Relaxed structures: Pm-3m ScAl3(100) on R3m NiS(11-20)

3 cells of ScAl3(100) on 3 of NiS(11-20), with [011] along [1-102]; the film is strained by +3.5% and −1.1% in the plane and −0.4% along its normal. The learned potential PET-MAD placed the film on the substrate, for up to three pairs of terminations. DFT then relaxed up to 6 Å on each side of the interface, with the rest of the substrate held and the rest of the film rigid, and the same atoms of each slab alone.

The interface (27 Al, 27 Ni, 27 S and 9 Sc atoms), relaxed in r2SCAN+rVV10:
90
Lattice="2.0784 5.4683 0 -7.2745 5.4683 0 0 0 38.4" pbc="T T F"
S 0.057 0.907 6.732
S -4.1 6.375 6.732
S -0.982 6.375 6.732
Ni -5.696 4.934 7.492
Ni -2.579 4.934 7.492
Ni 0.539 4.934 7.492
Ni -1.423 1.765 8.117
Ni -5.58 7.233 8.117
Ni -2.462 7.233 8.117
S -4.158 3.82 8.443
S -1.04 3.82 8.443
S -5.197 9.288 8.443
S -5.711 6.413 10.13
S -2.593 6.413 10.13
S 0.525 6.413 10.13
Ni -4.19 4.749 10.466
Ni -1.073 4.749 10.466
Ni -5.229 10.217 10.466
Ni -0.004 1.44 11.698
S -2.671 3.628 11.698
S 0.446 3.628 11.698
Ni -4.16 6.908 11.698
Ni -1.043 6.908 11.698
S -3.71 9.097 11.698
Ni -4.16 4.748 12.945
Ni -1.043 4.748 12.945
Ni -5.199 10.217 12.945
S -5.789 6.388 13.292
S -2.671 6.388 13.292
S 0.447 6.388 13.292
S -3.71 3.647 14.833
S -0.589 3.65 14.841
S -4.745 9.106 14.835
Ni -2.097 2.005 15.17
Ni -6.235 7.492 15.196
Ni -3.135 7.502 15.193
S -0.597 0.904 16.398
Ni -2.119 4.143 16.412
Ni 1.055 4.203 16.415
S -1.681 6.345 16.445
Ni -5.118 4.2 16.454
S -4.786 6.387 16.53
Ni -2.053 1.954 17.663
Ni -3.205 7.506 17.668
Ni -6.286 7.588 17.686
S -0.613 3.691 17.977
S -4.603 9.312 18.016
S -3.632 3.447 18.127
Ni -1.242 4.954 19.629
S 0.511 6.146 19.614
S -2.977 6.427 19.62
Ni -6.768 5.162 19.772
S -6.09 7.341 19.902
Ni -3.652 4.316 20.083
Sc -1.057 7.447 21.121
Sc 0.725 3.956 21.312
Al -3.612 8.967 21.27
Sc -4.664 6.155 21.524
Al -0.301 1.238 21.643
Al -2.041 4.782 21.798
Al -1.118 3.052 23.524
Al -3.955 4.011 23.488
Al -0.095 5.842 23.508
Al -2.8 6.84 23.526
Al -4.561 10.427 23.512
Al -5.607 7.778 23.568
Al -1.977 4.969 25.549
Al -0.234 1.322 25.567
Sc 0.803 4.063 25.586
Sc -4.733 5.899 25.566
Sc -0.938 7.698 25.578
Al -3.704 8.63 25.601
Al -1.103 3.154 27.618
Al -3.876 4.062 27.617
Al -0.065 5.885 27.617
Al -2.835 6.8 27.618
Al -5.608 7.707 27.617
Al -4.567 10.445 27.618
Sc 0.8 4.063 29.637
Sc -4.742 5.886 29.637
Sc -0.932 7.709 29.637
Al -0.238 1.329 29.691
Al -1.97 4.975 29.691
Al -3.702 8.62 29.691
Al -1.104 3.154 31.71
Al -3.872 4.065 31.727
Al -0.061 5.887 31.727
Al -2.836 6.8 31.71
Al -5.604 7.71 31.727
Al -4.568 10.445 31.71

The strained slab of Pm-3m ScAl3(100) alone (27 Al and 9 Sc atoms), relaxed in r2SCAN+rVV10:
36
Lattice="2.0784 5.4683 0 -7.2745 5.4683 0 0 0 24" pbc="T T F"
Al -0.256 1.327 6.943
Sc 0.783 4.061 6.871
Al -1.989 4.973 6.942
Sc -4.759 5.884 6.871
Sc -0.949 7.707 6.871
Al -3.721 8.618 6.942
Al -1.122 3.15 8.891
Al -3.893 4.061 8.894
Al -0.083 5.883 8.894
Al -2.854 6.795 8.891
Al -5.625 7.706 8.894
Al -4.586 10.441 8.891
Al -0.256 1.326 10.966
Sc 0.783 4.06 10.951
Al -1.988 4.972 10.966
Sc -4.759 5.883 10.951
Sc -0.949 7.706 10.951
Al -3.72 8.617 10.966
Al -1.121 3.151 13
Al -3.894 4.058 13
Al -0.084 5.881 13
Al -2.854 6.796 13
Al -5.627 7.704 13
Al -4.585 10.442 13
Sc 0.781 4.059 15.019
Sc -4.761 5.882 15.019
Sc -0.951 7.705 15.019
Al -0.257 1.326 15.073
Al -1.989 4.971 15.073
Al -3.721 8.617 15.073
Al -1.122 3.151 17.093
Al -3.89 4.061 17.109
Al -0.08 5.884 17.109
Al -2.854 6.796 17.093
Al -5.622 7.707 17.109
Al -4.586 10.442 17.093

The interface (27 Al, 27 Ni, 27 S and 9 Sc atoms), relaxed in r2SCAN+rVV10:
90
Lattice="2.0784 5.4683 0 -7.2745 5.4683 0 0 0 38.4" pbc="T T F"
S 0.057 0.907 6.837
S -4.1 6.375 6.837
S -0.982 6.375 6.837
Ni -5.696 4.934 7.598
Ni -2.579 4.934 7.598
Ni 0.539 4.934 7.598
Ni -1.423 1.765 8.222
Ni -5.58 7.233 8.222
Ni -2.462 7.233 8.222
S -4.158 3.82 8.548
S -1.04 3.82 8.548
S -5.197 9.288 8.548
S -5.711 6.413 10.236
S -2.593 6.413 10.236
S 0.525 6.413 10.236
Ni -4.19 4.749 10.571
Ni -1.073 4.749 10.571
Ni -5.229 10.217 10.571
Ni -0.004 1.44 11.803
S -2.671 3.628 11.803
S 0.446 3.628 11.803
Ni -4.16 6.908 11.803
Ni -1.043 6.908 11.803
S -3.71 9.097 11.803
Ni -4.16 4.748 13.05
Ni -1.043 4.748 13.05
Ni -5.199 10.217 13.05
S -5.789 6.388 13.397
S -2.671 6.388 13.397
S 0.447 6.388 13.397
S -3.698 3.639 14.946
S -4.725 9.107 14.947
S -0.568 3.659 14.955
Ni -2.077 2.01 15.269
Ni -6.236 7.5 15.28
Ni -3.12 7.479 15.283
S -0.604 0.894 16.538
Ni -2.083 4.137 16.545
Ni -5.161 4.165 16.555
Ni 1.113 4.201 16.559
S -1.689 6.318 16.562
S -4.784 6.354 16.556
Ni -2.126 1.96 17.734
Ni -6.281 7.531 17.71
Ni -3.194 7.441 17.751
S -3.647 3.539 18.116
S -0.556 3.619 18.148
S -4.615 9.185 18.2
S -3.148 6.422 19.743
S -0.032 6.334 19.767
S -6.2 6.859 19.794
Ni -3.65 4.251 20.142
Ni -4.405 10.125 20.209
Ni -1.031 2.976 20.256
Al -1.604 5.075 21.19
Al 1.04 3.54 21.289
Al -3.374 8.355 21.257
Al -0.464 0.919 21.431
Al -4.749 5.855 21.448
Al -2.958 2.299 21.452
Sc -0.961 3.009 23.426
Sc -4.549 10.198 23.425
Al -3.796 3.921 23.458
Al -0.009 5.741 23.507
Sc -2.73 6.639 23.531
Al -5.526 7.471 23.496
Al -0.152 1.145 25.491
Al 0.875 3.885 25.51
Al -1.881 4.79 25.509
Al -4.674 5.695 25.515
Al -0.836 7.545 25.505
Al -3.637 8.439 25.505
Sc -1.026 2.97 27.546
Sc -2.758 6.616 27.546
Sc -4.49 10.261 27.546
Al -3.797 3.882 27.555
Al 0.013 5.704 27.555
Al -5.529 7.527 27.555
Al -0.157 1.151 29.609
Al 0.881 3.887 29.611
Al -1.889 4.796 29.609
Al -4.662 5.71 29.611
Al -0.851 7.532 29.611
Al -3.621 8.442 29.609
Sc -1.026 2.973 31.608
Al -3.795 3.886 31.628
Al 0.016 5.709 31.628
Sc -2.758 6.619 31.608
Al -5.527 7.532 31.628
Sc -4.49 10.264 31.608

The strained slab of Pm-3m ScAl3(100) alone (27 Al and 9 Sc atoms), relaxed in r2SCAN+rVV10:
36
Lattice="2.0784 5.4683 0 -7.2745 5.4683 0 0 0 24" pbc="T T F"
Al -0.136 1.113 6.891
Al 0.898 3.846 6.907
Al -1.875 4.758 6.89
Al -4.646 5.672 6.908
Al -0.837 7.496 6.907
Al -3.606 8.404 6.893
Al -3.783 3.846 8.925
Al 0.029 5.668 8.923
Al -5.514 7.491 8.926
Sc -1.011 2.934 8.982
Sc -2.741 6.58 8.984
Sc -4.475 10.226 8.985
Al -0.144 1.11 11
Al 0.896 3.846 10.999
Al -1.875 4.755 11
Al -4.647 5.67 10.999
Al -0.836 7.492 10.999
Al -3.607 8.401 11.001
Sc -1.008 2.934 13.028
Al -3.78 3.846 13.037
Al 0.031 5.668 13.037
Sc -2.74 6.58 13.028
Al -5.512 7.491 13.037
Sc -4.472 10.225 13.028
Al -0.139 1.115 15.091
Al 0.898 3.851 15.093
Al -1.871 4.76 15.091
Al -4.644 5.674 15.093
Al -0.834 7.496 15.093
Al -3.603 8.406 15.091
Sc -1.008 2.937 17.09
Al -3.777 3.85 17.11
Al 0.033 5.673 17.11
Sc -2.74 6.583 17.09
Al -5.509 7.496 17.11
Sc -4.472 10.228 17.09

The interface (27 Al, 27 Ni, 27 S and 9 Sc atoms), relaxed in r2SCAN+rVV10:
90
Lattice="2.0784 5.4683 0 -7.2745 5.4683 0 0 0 38.4" pbc="T T F"
S -4.47 3.625 6.879
S -1.353 3.625 6.879
S -5.509 9.094 6.879
Ni -2.939 2.309 7.532
Ni 0.179 2.309 7.532
Ni -3.978 7.778 7.532
S -5.582 6.426 8.432
S -2.464 6.426 8.432
S 0.654 6.426 8.432
Ni -4.292 4.643 8.848
Ni -1.174 4.643 8.848
Ni -5.331 10.111 8.848
Ni 0.06 1.426 10.095
S -2.753 3.626 10.131
S 0.365 3.626 10.131
Ni -4.096 6.894 10.095
Ni -0.979 6.894 10.095
S -3.792 9.094 10.131
Ni -4.197 4.761 11.343
Ni -1.079 4.761 11.343
Ni -5.236 10.229 11.343
S -5.789 6.388 11.692
S -2.671 6.388 11.692
S 0.447 6.388 11.692
S -3.71 3.654 13.241
S -0.593 3.654 13.241
S -4.75 9.122 13.241
Ni -2.082 2.014 13.588
Ni -6.239 7.483 13.588
Ni -3.121 7.483 13.588
Ni -5.188 4.171 14.836
Ni -2.077 4.17 14.826
Ni 1.034 4.193 14.807
S -4.726 6.364 14.802
S -0.603 0.914 14.862
S -1.629 6.369 14.856
Ni -6.219 7.502 16.045
Ni -2.039 2.052 16.149
Ni -3.122 7.482 16.088
S -3.669 3.618 16.442
S -0.547 3.729 16.403
S -4.761 9.151 16.407
S -5.751 6.273 17.828
S -2.65 6.307 18.001
Ni -0.859 4.977 18.17
S -1.539 1.173 18.267
Ni -4.124 4.76 18.337
Ni -5.34 10.371 18.372
S -3.772 9.097 19.222
Ni 0.391 1.611 19.442
Ni -4.265 6.998 19.4
S 0.282 3.739 19.619
Ni -1.267 6.819 19.706
S -2.925 3.555 19.816
Sc -1.335 2.262 21.309
Sc -3.252 5.545 21.331
Sc -5.025 9.435 21.281
Al -0.452 5.114 21.418
Al -2.35 8.293 21.429
Al -5.896 6.655 21.534
Al 0.464 3.059 23.436
Al -2.28 3.951 23.444
Al -5.124 4.796 23.384
Al 1.45 5.791 23.398
Al -4.099 7.558 23.418
Al -1.303 6.745 23.46
Sc -1.45 2.14 25.482
Al -0.414 4.875 25.478
Sc -3.204 5.763 25.465
Al -5.964 6.694 25.466
Al -2.147 8.503 25.493
Sc -4.915 9.428 25.465
Al 0.449 3.047 27.515
Al -2.325 3.955 27.514
Al -5.094 4.87 27.515
Al 1.486 5.778 27.514
Al -1.284 6.693 27.515
Al -4.057 7.6 27.514
Sc -1.459 2.134 29.534
Sc -3.191 5.779 29.534
Sc -4.923 9.425 29.534
Al -0.419 4.868 29.588
Al -5.961 6.691 29.588
Al -2.151 8.513 29.588
Al 0.448 3.048 31.608
Al -2.321 3.958 31.624
Al -5.095 4.87 31.608
Al 1.49 5.78 31.624
Al -1.284 6.693 31.608
Al -4.053 7.603 31.624
